Relaxed structures: Pm-3m HfIr3(100) on Fm-3m BaS(100)

5 cells of HfIr3(100) on 4 of BaS(100), with [02-1] along [011]; the film is strained by +2.9% and +2.9% in the plane and −2.2% along its normal. The learned potential PET-MAD placed the film on the substrate, for up to three pairs of terminations. DFT then relaxed up to 6 Å on each side of the interface, with the rest of the substrate held and the rest of the film rigid, and the same atoms of each slab alone.

The interface (24 Ba, 15 Hf, 45 Ir and 24 S atoms), relaxed in r2SCAN+rVV10:
108
Lattice="9.034 0 0 0 9.034 0 0 0 40.96" pbc="T T F"
Ba 2.262 2.259 6.55
Ba 6.779 2.259 6.55
Ba 2.262 6.776 6.55
Ba 6.779 6.776 6.55
S 0.002 0.002 6.556
S 4.519 0.002 6.556
S 0.002 4.519 6.556
S 4.519 4.519 6.556
Ba 0.004 0.004 9.69
Ba 4.521 0.004 9.69
S 2.26 2.264 9.681
S 6.777 2.264 9.681
Ba 0.004 4.521 9.69
Ba 4.521 4.521 9.69
S 2.26 6.781 9.681
S 6.777 6.781 9.681
S 0 0 12.898
S 4.517 0 12.898
Ba 2.259 2.259 12.898
Ba 6.775 2.259 12.898
S 0 4.517 12.898
S 4.517 4.517 12.898
Ba 2.259 6.775 12.898
Ba 6.775 6.775 12.898
Ba 0 0 16.092
Ba 4.517 0 16.092
S 2.259 2.259 16.092
S 6.775 2.259 16.092
Ba 0 4.517 16.092
Ba 4.517 4.517 16.092
S 2.259 6.775 16.092
S 6.775 6.775 16.092
S 9.032 -0.001 19.21
S 4.515 4.516 19.21
S 4.515 9.033 19.22
Ba 2.251 2.263 19.308
Ba 6.779 2.262 19.307
S 9.032 4.516 19.267
Ba 2.249 6.77 19.307
Ba 6.777 6.767 19.308
Ba 4.508 4.512 22.359
Ba 4.511 9.029 22.367
Ba 9.023 9.029 22.359
Ba 9.028 4.512 22.495
S 6.776 2.235 22.771
S 2.271 2.26 22.772
S 2.244 6.791 22.773
S 6.749 6.762 22.772
Ir 6.301 0.951 24.895
Ir 3.559 1.783 24.895
Ir 0.92 2.57 24.873
Ir 7.087 3.589 24.873
Ir 1.938 5.436 24.873
Ir 8.106 6.455 24.873
Ir 5.467 7.241 24.895
Ir 2.725 8.076 24.895
Ir 4.513 4.514 25.077
Ir 9.032 9.03 25.077
Ir 8.136 1.861 26.73
Ir 2.647 3.618 26.731
Hf 9.03 4.513 26.664
Ir 6.379 5.407 26.731
Ir 0.89 7.164 26.731
Ir 4.513 9.03 26.661
Hf 1.84 0.889 26.804
Hf 5.405 2.669 26.804
Hf 3.62 6.357 26.804
Hf 7.186 8.138 26.803
Ir 6.321 0.901 28.708
Ir 3.608 1.803 28.708
Ir 0.891 2.714 28.682
Ir 7.231 3.617 28.682
Ir 4.513 4.513 28.687
Ir 1.795 5.408 28.682
Ir 8.134 6.313 28.682
Ir 5.418 7.221 28.708
Ir 2.705 8.125 28.708
Ir 9.03 9.029 28.687
Hf 1.8 0.901 30.561
Ir 8.128 1.801 30.609
Hf 5.414 2.708 30.561
Ir 2.708 3.608 30.609
Hf 9.028 4.515 30.561
Ir 6.322 5.415 30.609
Hf 3.607 6.322 30.561
Ir 0.901 7.222 30.609
Hf 7.221 8.128 30.561
Ir 4.515 9.028 30.609
Ir 6.324 0.898 32.547
Ir 3.612 1.801 32.546
Ir 0.904 2.705 32.547
Ir 7.226 3.608 32.546
Ir 4.517 4.511 32.547
Ir 1.805 5.415 32.546
Ir 8.131 6.318 32.547
Ir 5.419 7.222 32.546
Ir 2.711 8.125 32.547
Ir 9.033 9.029 32.546
Hf 1.803 0.9 34.393
Ir 8.131 1.798 34.393
Hf 5.417 2.707 34.393
Ir 2.711 3.605 34.393
Hf 9.031 4.514 34.393
Ir 6.324 5.412 34.393
Hf 3.61 6.321 34.393
Ir 0.904 7.219 34.393
Hf 7.224 8.127 34.393
Ir 4.518 9.026 34.393

The strained slab of Pm-3m HfIr3(100) alone (15 Hf and 45 Ir atoms), relaxed in r2SCAN+rVV10:
60
Lattice="9.034 0 0 0 9.034 0 0 0 23.04" pbc="T T F"
Ir 6.318 0.899 6.806
Ir 3.609 1.802 6.806
Ir 0.898 2.706 6.806
Ir 7.222 3.609 6.806
Ir 4.512 4.513 6.806
Ir 1.801 5.415 6.806
Ir 8.126 6.319 6.806
Ir 5.415 7.223 6.806
Ir 2.705 8.126 6.806
Ir 9.029 9.029 6.805
Hf 1.801 0.9 8.611
Ir 8.126 1.802 8.579
Hf 5.415 2.707 8.611
Ir 2.705 3.609 8.579
Hf 9.028 4.513 8.611
Ir 6.319 5.416 8.579
Hf 3.608 6.32 8.611
Ir 0.898 7.223 8.579
Hf 7.222 8.127 8.611
Ir 4.512 9.03 8.579
Ir 6.318 0.9 10.546
Ir 3.608 1.803 10.546
Ir 0.898 2.707 10.546
Ir 7.221 3.609 10.546
Ir 4.511 4.513 10.546
Ir 1.801 5.416 10.546
Ir 8.125 6.32 10.546
Ir 5.414 7.223 10.546
Ir 2.705 8.127 10.546
Ir 9.028 9.03 10.546
Hf 1.798 0.901 12.408
Hf 5.412 2.708 12.408
Hf 9.026 4.515 12.408
Hf 3.605 6.322 12.408
Hf 7.219 8.129 12.408
Ir 8.126 1.802 12.456
Ir 2.706 3.608 12.456
Ir 6.319 5.415 12.456
Ir 0.899 7.222 12.456
Ir 4.513 9.029 12.456
Ir 6.322 0.898 14.394
Ir 3.61 1.802 14.394
Ir 0.902 2.705 14.394
Ir 7.224 3.609 14.394
Ir 4.515 4.512 14.394
Ir 1.803 5.415 14.394
Ir 8.129 6.319 14.394
Ir 5.417 7.222 14.394
Ir 2.708 8.125 14.394
Ir 9.031 9.029 14.394
Hf 1.801 0.901 16.241
Ir 8.129 1.799 16.241
Hf 5.415 2.708 16.241
Ir 2.709 3.606 16.241
Hf 9.029 4.514 16.241
Ir 6.322 5.412 16.241
Hf 3.608 6.321 16.241
Ir 0.902 7.219 16.241
Hf 7.222 8.128 16.241
Ir 4.516 9.026 16.241

The interface (24 Ba, 15 Hf, 45 Ir and 24 S atoms), relaxed in r2SCAN+rVV10:
108
Lattice="9.034 0 0 0 9.034 0 0 0 43.2" pbc="T T F"
S 0.002 0.002 7.6
S 4.519 0.002 7.6
Ba 2.262 2.259 7.594
Ba 6.779 2.259 7.594
S 0.002 4.519 7.6
S 4.519 4.519 7.6
Ba 2.262 6.776 7.594
Ba 6.779 6.776 7.594
Ba 0.004 0.004 10.734
Ba 4.521 0.004 10.734
S 2.26 2.264 10.725
S 6.777 2.264 10.725
Ba 0.004 4.521 10.734
Ba 4.521 4.521 10.734
S 2.26 6.781 10.725
S 6.777 6.781 10.725
S 0 0 13.942
S 4.517 0 13.942
Ba 2.259 2.259 13.942
Ba 6.775 2.259 13.942
S 0 4.517 13.942
S 4.517 4.517 13.942
Ba 2.259 6.775 13.942
Ba 6.775 6.775 13.942
Ba 0 0 17.136
Ba 4.517 0 17.136
S 2.259 2.259 17.136
S 6.775 2.259 17.136
Ba 0 4.517 17.136
Ba 4.517 4.517 17.136
S 2.259 6.775 17.136
S 6.775 6.775 17.136
S 0 0 20.239
S 4.516 4.517 20.239
S 4.516 0 20.322
Ba 2.274 2.249 20.348
Ba 6.766 2.241 20.348
S -0.001 4.517 20.323
Ba 2.267 6.792 20.348
Ba 6.758 6.784 20.348
Ba 4.516 4.514 23.328
Ba 9.033 9.031 23.328
Ba 9.033 4.515 23.387
Ba 4.516 9.032 23.618
S 6.865 2.204 23.842
S 2.309 2.346 23.842
S 6.722 6.683 23.842
S 2.167 6.825 23.842
Ir 8.116 1.787 26.049
Ir 2.727 3.598 26.049
Ir 6.305 5.432 26.049
Ir 0.915 7.243 26.049
Hf 1.807 0.965 26.151
Hf 5.483 2.707 26.151
Hf 3.549 6.323 26.151
Hf 7.225 8.065 26.151
Ir 4.516 9.032 26.333
Hf 9.033 4.515 26.36
Ir 6.363 0.924 27.997
Ir 3.59 1.845 27.997
Ir 0.887 2.667 27.993
Ir 7.184 3.626 27.994
Ir 4.516 4.515 27.956
Ir 1.847 5.403 27.994
Ir 8.144 6.363 27.994
Ir 5.442 7.185 27.997
Ir 2.669 8.106 27.997
Ir 9.033 9.032 27.956
Hf 1.8 0.891 29.94
Hf 5.408 2.714 29.94
Hf 9.033 4.515 29.943
Hf 3.623 6.316 29.94
Hf 7.232 8.139 29.94
Ir 4.516 9.032 29.949
Ir 8.127 1.809 29.971
Ir 2.705 3.608 29.971
Ir 6.327 5.421 29.971
Ir 0.906 7.221 29.971
Ir 6.323 0.902 31.832
Ir 3.612 1.804 31.832
Ir 0.902 2.709 31.832
Ir 7.226 3.611 31.832
Ir 4.516 4.515 31.832
Ir 1.805 5.418 31.832
Ir 8.13 6.322 31.832
Ir 5.419 7.225 31.832
Ir 2.709 8.129 31.832
Ir 9.033 9.031 31.832
Hf 1.807 0.905 33.742
Hf 5.421 2.712 33.742
Hf 0 4.519 33.742
Hf 3.614 6.326 33.742
Hf 7.228 8.133 33.742
Ir 8.129 1.804 33.796
Ir 2.708 3.61 33.796
Ir 6.322 5.417 33.796
Ir 0.902 7.224 33.796
Ir 4.515 9.031 33.796
Ir 6.322 0.9 35.555
Ir 3.619 1.801 35.554
Ir 0.901 2.707 35.555
Ir 7.232 3.608 35.554
Ir 4.515 4.514 35.555
Ir 1.812 5.415 35.554
Ir 8.128 6.32 35.555
Ir 5.426 7.222 35.554
Ir 2.708 8.127 35.555
Ir 0.005 9.029 35.554

The strained slab of Pm-3m HfIr3(100) alone (15 Hf and 45 Ir atoms), relaxed in r2SCAN+rVV10:
60
Lattice="9.034 0 0 0 9.034 0 0 0 23.04" pbc="T T F"
Ir 4.517 0 6.87
Hf 1.806 0.905 6.86
Ir 8.131 1.807 6.87
Hf 5.419 2.712 6.86
Ir 2.711 3.614 6.87
Hf 9.033 4.519 6.86
Ir 6.324 5.421 6.87
Hf 3.613 6.325 6.86
Ir 0.904 7.227 6.87
Hf 7.226 8.132 6.86
Ir 0 0 8.672
Ir 6.324 0.904 8.672
Ir 3.613 1.807 8.672
Ir 0.903 2.711 8.672
Ir 7.227 3.614 8.672
Ir 4.517 4.518 8.672
Ir 1.806 5.421 8.672
Ir 8.13 6.325 8.672
Ir 5.42 7.228 8.672
Ir 2.71 8.132 8.672
Ir 4.517 0.001 10.63
Hf 1.806 0.904 10.631
Ir 8.131 1.808 10.63
Hf 5.42 2.711 10.631
Ir 2.71 3.614 10.63
Hf 0 4.518 10.631
Ir 6.324 5.421 10.63
Hf 3.613 6.325 10.631
Ir 0.903 7.228 10.63
Hf 7.227 8.132 10.631
Ir 0 0 12.517
Ir 6.324 0.905 12.517
Ir 3.613 1.807 12.517
Ir 0.903 2.712 12.517
Ir 7.227 3.614 12.517
Ir 4.517 4.518 12.517
Ir 1.806 5.421 12.517
Ir 8.131 6.325 12.517
Ir 5.42 7.228 12.517
Ir 2.71 8.132 12.517
Hf 1.808 0.908 14.426
Hf 5.422 2.715 14.426
Hf 0.001 4.522 14.426
Hf 3.615 6.329 14.426
Hf 7.229 8.136 14.426
Ir 4.516 0 14.481
Ir 8.13 1.807 14.481
Ir 2.709 3.613 14.481
Ir 6.323 5.42 14.481
Ir 0.903 7.227 14.481
Ir 6.323 0.903 16.24
Ir 3.62 1.804 16.238
Ir 0.902 2.71 16.24
Ir 7.234 3.611 16.238
Ir 4.516 4.517 16.24
Ir 1.813 5.418 16.238
Ir 8.129 6.323 16.24
Ir 5.427 7.225 16.238
Ir 2.709 8.13 16.24
Ir 0.006 9.032 16.238
